Relaxed structures from a DFT study of La on Al's site in a stack of amorphous Al2O3 between TiN(001) electrodes

They can include metastable forms and reference structures, such as a clean host or a free molecule. Learned potentials proposed many of the starting structures, and made any amorphous part.

A periodic cell (Al67LaN65O102Ti65), relaxed in r2SCAN:
300
Lattice="10.79 0 0 0 10.79 0 0.0712 -0.8978 25.9764" pbc="T T T"
N 8.303 2.696 0.025
Ti 10.289 3.091 0.013
Ti 9.517 7.294 0.048
N 0.839 7.683 0.024
N 9.132 9.33 0.031
N 6.685 0.209 0.052
Ti 8.714 0.605 0.061
Ti 2.064 1.417 0.09
Ti 1.203 5.669 0.064
Ti 5.514 6.475 0.06
N 7.488 6.888 0.072
Ti 2.896 8.142 0.097
Ti 7.131 8.969 0.126
Ti 0.359 9.687 0.124
Ti 4.64 10.61 0.105
Ti 1.664 3.546 2.048
N 3.749 3.964 2.045
Ti 3.34 6.036 2.024
Ti 6.665 0.24 2.15
N 8.738 0.64 2.145
Ti 0.014 1.068 2.114
N 2.086 1.473 2.108
Ti 4.158 1.893 2.066
N 6.241 2.304 2.083
Ti 8.321 2.718 2.132
N 10.385 3.133 2.082
Ti 5.83 4.38 2.099
N 7.897 4.787 2.104
Ti 9.962 5.194 2.086
N 1.26 5.619 2.082
N 5.417 6.454 2.11
Ti 7.483 6.859 2.15
N 9.561 7.274 2.143
Ti 0.856 7.686 2.13
N 2.92 8.111 2.125
Ti 4.998 8.533 2.091
N 7.073 8.944 2.13
Ti 2.506 10.183 2.091
N 4.583 10.61 2.12
Ti 9.152 9.342 2.172
N 0.435 9.766 2.157
N 6.665 0.24 4.247
N 0.019 1.07 4.226
Ti 2.09 1.484 4.193
N 4.17 1.903 4.203
Ti 6.25 2.316 4.228
N 8.324 2.727 4.223
Ti 10.395 3.149 4.203
N 1.679 3.559 4.202
Ti 3.749 3.973 4.189
N 5.827 4.386 4.2
Ti 7.904 4.8 4.235
N 9.98 5.214 4.212
Ti 1.272 5.635 4.212
N 3.336 6.043 4.2
Ti 5.398 6.457 4.207
N 7.492 6.877 4.249
Ti 2.925 8.117 4.213
N 5.001 8.537 4.199
Ti 0.44 9.776 4.245
N 2.509 10.199 4.212
Ti 4.574 10.618 4.207
Ti 8.748 0.656 4.26
Ti 9.571 7.282 4.269
N 0.845 7.702 4.262
Ti 7.078 8.951 4.262
N 9.15 9.367 4.282
N 4.583 -0.167 6.305
Ti 6.668 0.229 6.346
Ti 0.031 1.087 6.343
N 2.098 1.495 6.316
Ti 4.163 1.92 6.329
N 6.252 2.319 6.299
Ti 8.334 2.737 6.331
N 10.408 3.162 6.35
Ti 1.694 3.582 6.347
N 3.753 3.978 6.306
Ti 5.803 4.388 6.295
N 7.911 4.817 6.32
Ti 10.013 5.243 6.339
N 1.269 5.642 6.338
N 5.409 6.469 6.303
N 2.921 8.127 6.321
Ti 4.995 8.544 6.317
N 7.077 8.96 6.342
Ti 2.506 10.209 6.336
N 8.746 0.665 6.369
Ti 3.328 6.032 6.369
Ti 7.499 6.907 6.362
N 9.569 7.302 6.383
Ti 0.844 7.704 6.39
Ti 9.16 9.377 6.39
N 0.439 9.792 6.364
Ti 4.508 -0.214 8.338
Ti 6.319 2.388 8.313
Ti 7.905 4.774 8.341
Ti 5.399 6.458 8.316
Ti 8.832 0.746 8.408
Ti 2.04 1.447 8.367
Ti 10.355 3.195 8.436
Ti 3.831 3.971 8.371
N 5.842 4.394 8.419
Ti 1.243 5.667 8.395
Ti 9.591 7.258 8.417
Ti 2.964 8.197 8.369
N 4.997 8.55 8.438
Ti 6.992 8.973 8.363
Ti 0.496 9.837 8.406
N 6.675 0.25 8.54
N 0.035 1.1 8.497
N 4.18 1.9 8.493
N 8.342 2.756 8.503
N 1.691 3.591 8.517
N 9.975 5.256 8.456
N 2.506 10.22 8.486
N 3.373 6.051 8.578
N 7.475 6.908 8.605
N 9.167 9.386 8.603
N 0.843 7.728 8.717
O 4.682 -0.036 10.443
Al 6.608 0.323 10.444
O 6.127 2.214 10.425
O 2.234 1.656 10.537
Al 4.189 1.926 10.466
Al 1.73 3.596 10.515
O 10.685 3.557 10.54
O 3.63 3.779 10.458
O 7.777 5.01 10.518
Al 3.477 6.153 10.512
Al 7.139 6.906 10.47
O 2.891 8.023 10.533
O 7.216 8.918 10.544
O 8.584 0.393 10.63
O 5.362 6.469 10.63
Al 9.162 9.389 10.589
O 1.642 5.636 10.696
Al 0.912 7.931 10.739
O 0.333 9.759 10.692
O 9.699 7.558 10.815
Al 6.8 3.643 11.244
Al 9.306 4.326 11.222
Al 3.84 9.366 11.278
Al 1.281 0.399 11.422
O 8.343 2.921 11.856
Al 9.047 1.287 12.106
O 6.619 0.088 12.219
O 2.558 10.18 12.182
O 10.818 1.365 12.271
O 4.568 1.932 12.304
O 3.562 5.979 12.342
O 7.224 7.134 12.308
O 1.835 3.676 12.437
O 5.027 8.713 12.437
Al 5.353 6.346 12.51
O 1.052 7.506 12.549
Al 6.88 9.077 12.468
O 8.812 9.149 12.537
O 6.021 4.553 12.583
O 9.402 5.467 12.608
Al 1.798 5.696 12.555
Al 9.077 7.28 12.607
Al 3.271 2.793 13.054
Al 5.704 1.002 13.365
O 2.213 1.425 13.435
Al 0.797 2.491 13.568
O 8.831 0.586 13.768
Al 2.805 -0.166 13.971
O 0.894 5.437 14.011
Al 5.924 3.697 14.116
Al 10.102 4.869 14.093
O 6.779 2.183 14.175
O 9.935 3.099 14.203
O 5.239 6.937 14.218
Al 1.323 8.125 14.22
Al 4.835 8.704 14.325
O 2.967 8.805 14.33
O 6.676 9.323 14.337
Al 9.163 9.626 14.301
O 4.535 0.191 14.444
O 4.208 3.423 14.407
O 9.309 7.684 14.437
O 0.271 9.623 14.582
Al 8.777 1.842 14.985
O 1.613 3.136 15.122
O 6.362 4.796 15.422
Al 5.001 6.011 15.634
O 2.38 0.249 15.719
O 9.417 5.311 15.69
O 3.32 5.491 15.675
Al 3.13 3.664 15.846
O 0.946 7.249 15.774
Al 0.699 -0.149 15.988
O 10.277 1.135 15.96
Al 9.963 7.035 15.963
O 8.514 9.983 16.049
O 5.019 8.96 16.15
Al 6.658 9.805 16.139
Al 4.137 0.569 16.368
O 8.098 2.858 16.407
Al 7.883 4.683 16.393
O 6.027 0.713 16.642
O 3.865 2.329 16.911
La 0.2 3.083 16.903
Al 2.107 6.097 16.887
O 5.086 6.564 17.265
O 9.79 8.044 17.433
Al 6.719 2.133 17.485
O 2.346 4.29 17.511
Al 4.163 8.371 17.617
O 0.868 9.905 17.64
O 7.662 5.718 17.714
O 2.557 7.668 17.68
Al 8.828 9.484 17.763
O 3.744 -0.458 17.86
O 7.068 9.251 17.895
O 0.613 6.133 17.966
Al 0.784 8.068 18.045
O 5.963 3.621 18.141
O 1.68 1.782 18.298
Al 6.054 5.46 18.255
Al 2.15 0.094 18.453
Al 3.027 2.946 18.477
O 9.816 3.923 18.712
O 7.88 1.474 18.785
Al 10.747 5.288 19.339
O 4.776 8.048 19.27
Al 6.336 8.777 19.414
O 9.28 9.842 19.51
Al 8.821 2.794 19.557
O 0.496 8.209 19.837
O 5.605 1.731 19.938
O 5.401 5.436 19.883
O 2.66 0.131 20.128
O 3.713 3.227 20.076
Al 5.631 3.581 20.147
O 9.499 6.22 20.14
Al 6.983 0.709 20.18
O 5.822 -0.613 20.305
O 7.571 3.773 20.285
O 7.542 7.926 20.275
Al 9.421 8.038 20.299
Al 4.396 0.47 20.417
O 10.026 1.918 20.501
O 0.957 4.469 20.561
Al 4.497 6.803 20.563
O 2.766 6.667 20.713
Al 9.672 0.205 20.904
Al 8.492 5.087 21.061
Al 1.707 8 21.129
O 7.996 0.343 21.561
Al 0.227 3.084 21.573
Al 2.048 0.331 21.891
Al 1.701 5.42 21.883
O 5.334 7.524 21.942
O 0.215 -0.052 21.96
O 3.971 0.986 22.042
O 1.781 2.248 21.977
Al 3.712 3.034 22.016
O 5.511 3.556 21.985
O 9.608 4.103 21.99
Al 7.26 7.651 22.046
O 7.407 5.869 22.139
O 9.165 8.21 22.06
O 2.41 9.288 22.057
O 0.825 6.918 22.23
O 3.229 4.786 22.457
Al 6.55 4.555 23.072
Al 10.359 7.641 23.238
Al 7.422 -0.229 23.282
O 0.897 4.287 23.377
O 6.833 8.805 23.382
Al 5.058 8.133 23.655
Al 10.753 0.086 23.847
O 1.973 0.326 23.83
Al 4.426 0.849 23.834
O 6.216 0.939 23.823
O 3.553 2.596 23.839
Al 9.763 4.468 23.795
O 10.688 1.965 23.866
Al 1.635 2.564 23.893
Al 3.713 5.596 23.93
O 3.29 7.365 23.868
Al 2.461 9.181 23.889
O 4.286 9.753 23.92
O 8.99 -0.246 24.004
O 7.965 3.981 23.968
O 5.457 5.598 23.962
O 9.662 6.258 24.002
O 0.531 8.955 23.996
N 3.368 5.144 25.724
N 4.241 0.956 25.841
N 1.727 2.635 25.843
N 10.032 4.272 25.8
N 5.146 7.691 25.777
N 0.079 0.128 25.928
N 5.891 3.469 25.932
N 2.544 9.258 25.9
Ti 6.39 1.391 25.965
Ti 3.897 3.043 25.963
Ti 7.903 3.857 25.96

A periodic cell (Al67LaN65O102Ti65), relaxed in r2SCAN:
300
Lattice="10.79 0 0 0 10.79 0 0.0712 -0.8978 25.9764" pbc="T T T"
N 6.67 0.229 0.05
N 8.289 2.716 0.036
Ti 10.277 3.112 0.03
Ti 1.196 5.695 0.048
N 0.828 7.704 0.027
N 9.118 9.349 0.035
Ti 8.692 0.624 0.075
Ti 2.06 1.44 0.096
Ti 5.502 6.49 0.065
N 7.475 6.905 0.072
Ti 9.504 7.313 0.052
Ti 2.886 8.159 0.103
Ti 7.118 8.984 0.126
Ti 0.344 9.702 0.131
Ti 4.627 10.638 0.103
N 3.738 3.978 2.048
Ti 3.327 6.049 2.025
Ti 10.792 1.083 2.12
N 2.074 1.487 2.113
Ti 4.145 1.906 2.067
N 6.228 2.318 2.084
Ti 8.307 2.732 2.138
N 10.374 3.147 2.094
Ti 1.654 3.564 2.055
Ti 5.819 4.394 2.099
N 7.886 4.801 2.106
Ti 9.953 5.207 2.09
N 1.249 5.633 2.083
N 5.405 6.467 2.112
N 9.549 7.287 2.144
Ti 0.846 7.696 2.132
N 2.908 8.124 2.129
Ti 4.986 8.546 2.093
N 7.06 8.958 2.13
Ti 2.494 10.195 2.095
N 4.571 10.623 2.12
Ti 6.651 0.253 2.151
N 8.725 0.654 2.151
Ti 7.47 6.873 2.151
Ti 9.14 9.356 2.175
N 0.423 9.779 2.162
N 6.652 0.248 4.249
N 10.798 1.078 4.23
Ti 2.08 1.491 4.197
N 4.159 1.911 4.206
Ti 6.237 2.324 4.229
N 8.312 2.735 4.225
Ti 10.384 3.158 4.207
N 1.668 3.567 4.205
Ti 3.739 3.981 4.191
N 5.815 4.394 4.199
Ti 7.892 4.808 4.235
N 9.969 5.223 4.215
Ti 1.261 5.643 4.216
N 3.324 6.051 4.2
Ti 5.386 6.465 4.207
N 7.481 6.885 4.247
Ti 2.914 8.126 4.213
N 4.99 8.545 4.199
Ti 0.429 9.784 4.247
N 2.498 10.207 4.215
Ti 4.563 10.627 4.209
Ti 8.735 0.664 4.261
Ti 9.56 7.291 4.27
N 0.835 7.71 4.264
Ti 7.066 8.96 4.262
N 9.138 9.375 4.283
N 4.571 -0.164 6.309
Ti 6.655 0.232 6.347
Ti 0.021 1.089 6.343
N 2.087 1.497 6.32
Ti 4.152 1.922 6.332
N 6.24 2.322 6.298
Ti 8.322 2.739 6.331
Ti 1.683 3.582 6.346
N 3.74 3.981 6.301
Ti 5.79 4.39 6.293
N 7.9 4.82 6.316
Ti 10.004 5.246 6.338
N 1.259 5.645 6.34
N 5.398 6.472 6.3
N 2.91 8.128 6.326
Ti 4.982 8.547 6.316
N 7.066 8.963 6.338
Ti 2.496 10.211 6.339
N 8.734 0.668 6.369
N 10.396 3.164 6.352
Ti 3.317 6.034 6.367
Ti 7.489 6.909 6.358
N 9.56 7.304 6.38
Ti 0.835 7.708 6.391
Ti 9.15 9.379 6.388
N 0.428 9.795 6.365
Ti 4.494 -0.218 8.345
Ti 6.304 2.393 8.31
Ti 7.898 4.766 8.33
Ti 5.384 6.456 8.313
Ti 8.822 0.75 8.404
Ti 2.026 1.447 8.37
Ti 10.344 3.193 8.436
Ti 3.816 3.971 8.359
N 5.831 4.393 8.415
Ti 1.234 5.66 8.395
Ti 9.587 7.256 8.409
Ti 2.957 8.187 8.38
N 4.986 8.546 8.439
Ti 6.978 8.965 8.356
Ti 0.489 9.837 8.406
N 6.664 0.251 8.539
N 0.023 1.098 8.495
N 4.168 1.901 8.503
N 8.33 2.753 8.503
N 1.677 3.585 8.521
N 9.966 5.254 8.458
N 2.496 10.216 8.49
N 3.36 6.043 8.574
N 7.468 6.893 8.584
N 9.161 9.386 8.597
N 0.836 7.723 8.718
Al 6.592 0.367 10.424
O 6.114 2.221 10.441
O 3.611 3.816 10.445
Al 7.144 6.844 10.444
O 4.669 -0.048 10.45
Al 4.155 1.94 10.467
O 10.669 3.547 10.546
Al 1.712 3.585 10.529
O 7.78 5.002 10.515
Al 3.485 6.064 10.516
O 2.883 7.994 10.534
O 7.217 8.86 10.48
O 8.569 0.398 10.632
O 2.222 1.647 10.553
O 5.362 6.433 10.616
Al 9.162 9.395 10.566
O 1.639 5.598 10.717
Al 0.918 7.935 10.742
O 0.321 9.76 10.693
O 9.714 7.573 10.824
Al 9.304 4.332 11.229
Al 6.792 3.651 11.259
Al 3.833 9.337 11.286
Al 1.286 0.369 11.457
O 8.34 2.931 11.876
Al 9.044 1.293 12.112
O 6.602 0.021 12.18
O 2.545 10.123 12.19
O 10.813 1.351 12.283
O 4.514 1.941 12.29
O 7.244 7.113 12.282
Al 6.845 9.009 12.287
O 3.564 5.98 12.364
O 5.061 8.596 12.389
O 1.823 3.619 12.452
Al 5.343 6.415 12.513
O 8.722 9.155 12.506
O 6.008 4.564 12.581
O 9.416 5.489 12.617
Al 1.802 5.685 12.565
Al 9.103 7.317 12.599
O 1.029 7.481 12.556
Al 3.228 2.733 13.114
Al 5.631 0.935 13.283
O 2.203 1.353 13.524
Al 0.789 2.438 13.588
O 8.804 0.576 13.77
Al 2.734 -0.3 14.04
O 0.912 5.393 14.025
O 6.638 2.099 14.14
Al 5.885 3.638 14.07
Al 10.114 4.84 14.078
O 4.561 -0.106 14.188
O 9.943 3.063 14.246
Al 1.399 8.137 14.192
O 5.328 6.988 14.251
Al 4.86 8.782 14.342
Al 8.614 9.626 14.304
O 4.161 3.465 14.412
O 3.066 8.652 14.351
O 6.785 9.329 14.441
O 9.293 7.862 14.48
O 0.823 9.808 14.509
Al 8.914 1.692 15.101
O 1.613 3.124 15.137
O 6.362 4.732 15.381
O 9.405 5.369 15.631
Al 5.017 5.943 15.554
O 3.296 5.575 15.654
O 0.911 7.277 15.716
Al 3.077 3.779 15.826
O 2.636 0.315 15.89
Al 0.912 -0.094 16.011
O 10.429 1.124 15.993
Al 9.936 7.115 15.973
O 8.403 -0.489 16.117
Al 7.887 4.682 16.323
O 4.976 9.018 16.287
Al 6.556 9.923 16.259
O 8.153 2.832 16.392
O 5.935 0.832 16.678
Al 4.111 0.875 16.712
Al 1.998 6.18 16.806
La 0.147 3.196 16.867
O 3.849 2.632 16.998
O 5.137 6.448 17.216
O 9.81 8.255 17.36
Al 6.781 2.175 17.507
O 2.204 4.448 17.493
O 7.727 5.772 17.624
O 2.563 7.682 17.649
Al 4.278 7.985 17.552
O 0.986 9.991 17.681
Al 8.814 9.648 17.786
O 0.499 6.268 17.929
O 7.069 9.324 17.933
O 6.097 3.666 18.143
Al 0.788 8.174 18.073
O 3.816 0.255 18.34
Al 6.171 5.456 18.271
O 1.574 1.994 18.354
Al 2.928 3.155 18.515
Al 2.036 0.322 18.59
O 9.812 3.969 18.741
O 7.87 1.477 18.814
O 4.801 8.024 19.23
Al 10.727 5.371 19.326
Al 6.305 8.857 19.447
O 9.3 9.894 19.533
Al 8.801 2.823 19.553
O 5.44 5.471 19.866
O 0.482 8.243 19.851
O 5.593 1.829 19.951
O 3.693 3.324 20.079
O 2.405 0.183 20.248
Al 4.25 0.561 20.193
Al 6.903 0.768 20.25
Al 5.645 3.629 20.182
O 9.474 6.265 20.16
O 5.732 -0.542 20.29
O 7.597 3.811 20.337
O 7.526 8.001 20.29
Al 9.406 8.09 20.318
O 10.01 1.928 20.471
O 0.968 4.536 20.536
Al 4.503 6.811 20.577
O 2.771 6.716 20.706
Al 9.639 0.234 20.946
Al 8.534 5.108 21.125
Al 1.703 8.036 21.142
Al 0.233 3.094 21.435
O 7.959 0.363 21.582
Al 1.685 5.448 21.927
O 5.333 7.552 21.938
O 0.158 0.009 22.033
Al 2 0.361 21.963
O 3.937 1.048 21.959
O 1.731 2.327 22.015
Al 3.711 3.051 22.019
O 5.508 3.607 22.004
O 9.692 4.126 22.014
Al 7.256 7.683 22.059
O 9.156 8.245 22.078
O 2.375 9.307 22.1
O 7.416 5.902 22.157
O 0.807 6.947 22.227
O 3.231 4.818 22.446
Al 6.553 4.59 23.096
Al 7.392 -0.212 23.309
Al 10.351 7.664 23.257
O 6.818 8.82 23.399
O 0.952 4.404 23.529
Al 5.041 8.148 23.663
Al 4.397 0.867 23.78
O 6.185 0.965 23.812
O 3.538 2.616 23.834
Al 9.799 4.472 23.832
Al 10.721 0.132 23.892
O 1.967 0.359 23.854
O 10.672 2.023 23.93
Al 1.61 2.642 23.913
Al 3.701 5.608 23.939
O 3.277 7.378 23.873
Al 2.443 9.195 23.911
O 4.27 9.774 23.914
O 8.962 -0.211 24.025
O 7.981 4 23.96
O 5.448 5.638 23.964
O 9.655 6.271 24.005
O 0.514 8.978 24.017
N 3.366 5.162 25.733
N 4.227 0.976 25.839
N 10.017 4.292 25.827
N 5.13 7.712 25.783
N 10.855 0.147 25.94
N 1.724 2.656 25.863
N 5.882 3.488 25.926
N 2.533 9.277 25.906
Ti 6.366 1.412 25.966
Ti 3.887 3.05 25.965
Ti 7.893 3.874 25.964

A periodic cell (Al67LaN65O102Ti65), relaxed in r2SCAN:
300
Lattice="10.79 0 0 0 10.79 0 0.0712 -0.8978 25.9764" pbc="T T T"
Ti 8.673 0.623 0.041
N 8.283 2.715 0.028
Ti 10.266 3.114 0.022
Ti 1.192 5.699 0.047
Ti 9.494 7.313 0.049
N 0.821 7.708 0.017
N 9.107 9.35 0.02
N 6.658 0.225 0.055
Ti 2.051 1.45 0.09
Ti 5.496 6.495 0.056
N 7.469 6.902 0.07
Ti 2.89 8.159 0.096
Ti 7.105 8.983 0.124
Ti 0.332 9.706 0.121
Ti 4.627 10.633 0.097
Ti 1.647 3.559 2.05
N 3.731 3.974 2.046
Ti 3.322 6.045 2.019
Ti 6.642 0.247 2.149
N 8.716 0.648 2.13
Ti 10.781 1.076 2.107
N 2.066 1.483 2.106
Ti 4.138 1.904 2.059
N 6.221 2.312 2.075
Ti 8.298 2.727 2.13
N 10.366 3.143 2.084
Ti 5.813 4.388 2.096
N 7.878 4.796 2.102
Ti 9.944 5.205 2.085
N 1.241 5.63 2.078
N 5.398 6.462 2.108
Ti 7.462 6.866 2.146
N 9.541 7.283 2.14
Ti 0.837 7.696 2.122
N 2.901 8.121 2.121
Ti 4.978 8.541 2.087
N 7.052 8.952 2.126
Ti 2.486 10.193 2.09
N 4.563 10.618 2.115
Ti 9.132 9.35 2.166
N 0.414 9.775 2.151
N 6.645 0.234 4.239
Ti 8.726 0.652 4.249
N 10.789 1.066 4.214
Ti 2.071 1.481 4.185
N 4.151 1.898 4.197
Ti 6.228 2.313 4.218
N 8.303 2.723 4.21
Ti 10.375 3.147 4.199
N 1.659 3.556 4.197
Ti 3.729 3.971 4.188
N 5.808 4.384 4.192
Ti 7.885 4.798 4.231
N 9.961 5.213 4.208
Ti 1.252 5.633 4.207
N 3.316 6.041 4.195
Ti 5.378 6.456 4.205
N 7.473 6.873 4.25
Ti 2.907 8.112 4.206
N 4.981 8.533 4.198
Ti 0.421 9.771 4.235
N 2.49 10.194 4.206
Ti 4.554 10.613 4.204
Ti 9.552 7.279 4.263
N 0.826 7.699 4.256
Ti 7.057 8.945 4.257
N 9.129 9.362 4.274
N 4.563 -0.185 6.301
Ti 6.648 0.213 6.33
N 8.728 0.649 6.347
Ti 10.806 1.07 6.324
N 2.079 1.478 6.308
Ti 4.141 1.904 6.322
N 6.231 2.303 6.288
Ti 8.313 2.719 6.309
N 10.387 3.147 6.337
Ti 1.672 3.562 6.336
N 3.731 3.964 6.282
Ti 5.781 4.375 6.285
N 7.892 4.801 6.308
Ti 9.994 5.232 6.33
N 1.249 5.627 6.335
N 5.389 6.454 6.298
N 2.902 8.108 6.325
Ti 4.973 8.525 6.317
N 7.058 8.945 6.341
N 0.421 9.777 6.349
Ti 2.488 10.192 6.326
Ti 3.309 6.015 6.363
Ti 7.478 6.894 6.366
N 9.551 7.287 6.382
Ti 0.827 7.692 6.387
Ti 9.142 9.358 6.378
Ti 4.49 -0.247 8.331
Ti 6.299 2.369 8.297
Ti 3.804 3.935 8.32
Ti 7.901 4.725 8.312
Ti 5.365 6.45 8.313
Ti 8.82 0.736 8.381
Ti 2.013 1.424 8.354
Ti 10.328 3.169 8.416
N 5.822 4.37 8.402
Ti 1.216 5.635 8.391
Ti 9.581 7.236 8.417
Ti 2.946 8.155 8.394
N 4.976 8.523 8.45
Ti 6.971 8.934 8.372
Ti 0.488 9.819 8.389
N 6.65 0.239 8.485
N 10.808 1.077 8.465
N 4.154 1.878 8.499
N 8.319 2.728 8.471
N 1.659 3.553 8.525
N 9.957 5.228 8.451
N 2.491 10.197 8.471
N 3.349 6.001 8.573
N 9.161 9.364 8.574
N 7.464 6.862 8.667
N 0.825 7.701 8.692
Al 6.63 0.243 10.379
Al 4.17 1.88 10.434
O 6.113 2.177 10.412
O 4.671 -0.066 10.467
O 8.629 0.433 10.543
Al 1.646 3.534 10.515
O 3.586 3.822 10.457
Al 3.497 5.795 10.502
Al 7.122 6.553 10.469
O 2.821 8.009 10.511
O 7.173 9.146 10.465
Al 9.171 9.417 10.534
O 2.212 1.618 10.574
O 10.603 3.46 10.552
O 7.787 4.827 10.559
O 5.336 6.333 10.619
O 1.607 5.521 10.706
Al 0.929 7.96 10.725
O 0.345 9.771 10.666
O 9.759 7.606 10.816
Al 6.755 3.54 11.329
Al 9.29 4.213 11.35
Al 3.807 9.302 11.255
Al 1.282 0.34 11.507
O 8.291 2.814 12.067
O 6.72 0.157 12.183
Al 8.95 1.068 12.156
O 7.313 7.147 12.16
O 2.549 10.076 12.22
O 10.726 1.232 12.349
O 4.511 1.957 12.262
O 5.054 8.528 12.298
Al 6.868 9.034 12.268
O 1.727 3.548 12.429
O 3.517 5.945 12.352
Al 1.756 5.685 12.536
Al 5.232 6.542 12.491
O 8.789 9.264 12.473
O 5.956 4.565 12.56
O 9.452 5.489 12.632
Al 9.154 7.382 12.574
O 1.034 7.461 12.569
Al 3.152 2.684 13.018
Al 5.598 0.937 13.228
O 2.163 1.313 13.482
Al 0.704 2.376 13.569
O 8.708 0.631 13.974
O 0.988 5.297 14.038
Al 2.757 -0.309 14.065
O 6.539 2.226 14.091
Al 5.67 3.742 14.055
Al 10.154 4.889 14.13
O 6.76 9.191 14.108
O 4.591 -0.109 14.155
O 9.844 3.108 14.226
Al 1.494 8.119 14.188
O 5.273 6.974 14.256
O 3.987 3.403 14.388
O 3.161 8.647 14.413
Al 4.973 8.813 14.368
Al 8.462 9.608 14.391
O 9.306 7.919 14.457
Al 8.27 2.214 14.556
O 0.944 9.79 14.575
O 1.396 2.935 15.203
O 6.266 4.756 15.37
O 9.378 5.476 15.611
Al 4.924 5.953 15.579
O 0.947 7.22 15.647
O 3.241 5.481 15.697
Al 2.871 3.717 15.814
O 2.704 0.333 15.914
Al 9.979 7.21 15.964
Al 1.093 -0.369 16.197
O 8.048 2.969 16.228
O 8.128 9.932 16.238
Al 7.845 4.83 16.277
O 5.116 9.029 16.413
O 10.383 0.418 16.747
O 5.918 0.989 16.657
Al 4.102 0.994 16.783
Al 1.915 6.092 16.794
Al 6.482 10.072 16.831
La 10.723 2.725 16.922
O 3.775 2.714 17.01
O 5.116 6.45 17.224
O 10.02 8.399 17.31
Al 6.81 2.295 17.488
O 1.956 4.345 17.458
O 7.691 5.863 17.615
Al 4.277 7.961 17.597
Al 9.326 10.015 17.617
O 2.604 7.51 17.657
O 1.412 9.776 17.829
O 0.46 6.307 17.931
O 6.086 3.726 18.144
Al 0.894 8.088 18.186
Al 6.158 5.498 18.299
O 3.936 0.317 18.396
O 1.585 1.894 18.406
Al 2.831 3.165 18.533
O 8.01 1.587 18.642
O 9.803 3.948 18.649
O 6.857 9.979 18.553
Al 2.184 0.279 18.698
Al 10.71 5.33 19.264
O 4.757 8.009 19.278
O 9.455 9.961 19.459
Al 8.802 2.861 19.58
Al 6.134 8.9 19.79
Al 6.957 0.508 19.925
O 5.752 1.77 19.854
O 5.41 5.449 19.881
O 0.492 8.219 19.921
O 3.727 3.232 20.056
O 9.476 6.271 20.112
Al 5.684 3.577 20.153
O 2.522 0.211 20.339
Al 4.33 0.662 20.314
O 7.608 3.876 20.315
O 7.53 8.036 20.302
Al 9.41 8.122 20.273
O 10.031 1.98 20.477
O 0.959 4.528 20.511
Al 4.467 6.753 20.605
O 5.606 -0.535 20.701
O 2.738 6.708 20.721
Al 9.685 0.271 20.896
Al 8.543 5.154 21.117
Al 1.7 8.037 21.206
O 7.977 0.315 21.413
Al 0.235 3.115 21.478
Al 1.677 5.446 21.909
O 5.347 7.563 21.898
O 0.172 0.04 22.025
Al 2.008 0.391 22.002
O 3.967 1.167 22.032
O 1.738 2.346 22.032
Al 3.73 3.073 22.045
O 5.524 3.599 21.979
O 9.685 4.162 22.01
Al 7.318 7.687 22.079
O 9.18 8.229 22.058
O 2.372 9.323 22.135
O 7.423 5.914 22.168
O 0.824 6.936 22.284
O 3.242 4.84 22.421
Al 6.561 4.58 23.079
Al 7.39 -0.165 23.164
Al 10.35 7.667 23.267
O 6.82 8.85 23.362
O 0.948 4.402 23.505
Al 5.044 8.199 23.607
Al 4.428 0.905 23.803
O 6.215 0.982 23.818
Al 9.79 4.479 23.83
Al 10.696 0.148 23.875
O 1.962 0.39 23.871
O 10.661 2.043 23.92
Al 1.612 2.65 23.922
O 3.536 2.683 23.877
Al 3.707 5.618 23.928
O 3.305 7.394 23.858
Al 2.443 9.216 23.931
O 4.272 9.805 23.915
O 8.93 -0.181 23.974
O 7.98 3.994 23.958
O 5.45 5.613 23.956
O 9.635 6.278 24.008
O 0.5 8.999 24.014
N 3.361 5.17 25.725
N 4.225 0.982 25.833
N 10.012 4.296 25.822
N 5.127 7.711 25.786
N 10.839 0.152 25.923
N 1.711 2.66 25.868
N 5.877 3.487 25.928
N 2.527 9.28 25.903
Ti 6.369 1.405 25.953
Ti 3.885 3.067 25.961
Ti 7.886 3.874 25.959
